Relaxed structures from a DFT study of a free-standing (100) film of 12 cation layers cut from polar orthorhombic (Pmn21) HfO2; indexed on a 3.4 × 5.1 × 3.8 Å cell, bare

They can include metastable forms, forms that only their symmetry keeps from distorting, and reference structures, such as a clean host or a free molecule. Many lattices were held, and may come from another functional. Learned potentials proposed many of the starting structures, and made any amorphous part.

A film (24 Hf and 48 O atoms), relaxed in r2SCAN+rVV10:
72
Lattice="5.1313 0 0 0 7.5745 0 0 0 32.8" pbc="T T F"
O 4.873 1.23 7.028
O 2.269 2.031 7.004
O 4.873 5.017 7.028
O 2.269 5.818 7.004
Hf 1.408 0.139 7.241
Hf 1.408 3.927 7.241
Hf 3.84 1.978 8.589
Hf 3.84 5.765 8.589
O 2.849 0.112 8.736
O 2.849 3.899 8.736
O 0.384 3.253 8.803
O 0.384 7.04 8.803
O 4.759 1.379 10.4
O 4.759 5.167 10.4
Hf 1.356 0.132 10.51
O 2.283 1.996 10.453
Hf 1.356 3.919 10.51
O 2.283 5.784 10.453
Hf 3.774 2.001 12.105
Hf 3.774 5.789 12.105
O 2.829 0.091 12.155
O 0.329 3.301 12.156
O 2.829 3.878 12.155
O 0.329 7.088 12.156
O 4.76 1.403 13.838
O 2.267 1.986 13.846
O 4.76 5.19 13.838
O 2.267 5.774 13.846
Hf 1.331 0.119 13.869
Hf 1.331 3.906 13.869
Hf 3.76 2.008 15.533
Hf 3.76 5.796 15.533
O 2.818 0.092 15.55
O 0.325 3.299 15.556
O 2.818 3.879 15.55
O 0.325 7.086 15.556
O 4.755 1.405 17.245
O 4.755 5.192 17.245
Hf 1.321 0.115 17.268
O 2.261 1.986 17.251
Hf 1.321 3.903 17.268
O 2.261 5.773 17.251
Hf 3.751 2.012 18.932
Hf 3.751 5.799 18.932
O 2.812 0.093 18.956
O 0.32 3.297 18.963
O 2.812 3.88 18.956
O 0.32 7.084 18.963
O 4.751 1.407 20.644
O 2.251 1.985 20.647
O 4.751 5.194 20.644
O 2.251 5.773 20.647
Hf 1.307 0.109 20.696
Hf 1.307 3.896 20.696
O 2.798 0.104 22.35
Hf 3.726 2.026 22.291
O 2.798 3.891 22.35
Hf 3.726 5.813 22.291
O 0.322 3.274 22.401
O 0.322 7.061 22.401
O 4.699 1.361 23.998
O 4.699 5.148 23.998
O 2.234 2.006 24.066
O 2.234 5.793 24.066
Hf 1.245 0.085 24.212
Hf 1.245 3.873 24.212
Hf 3.677 2.033 25.561
Hf 3.677 5.821 25.561
O 2.814 0.137 25.796
O 0.21 3.126 25.773
O 2.814 3.925 25.796
O 0.21 6.913 25.773
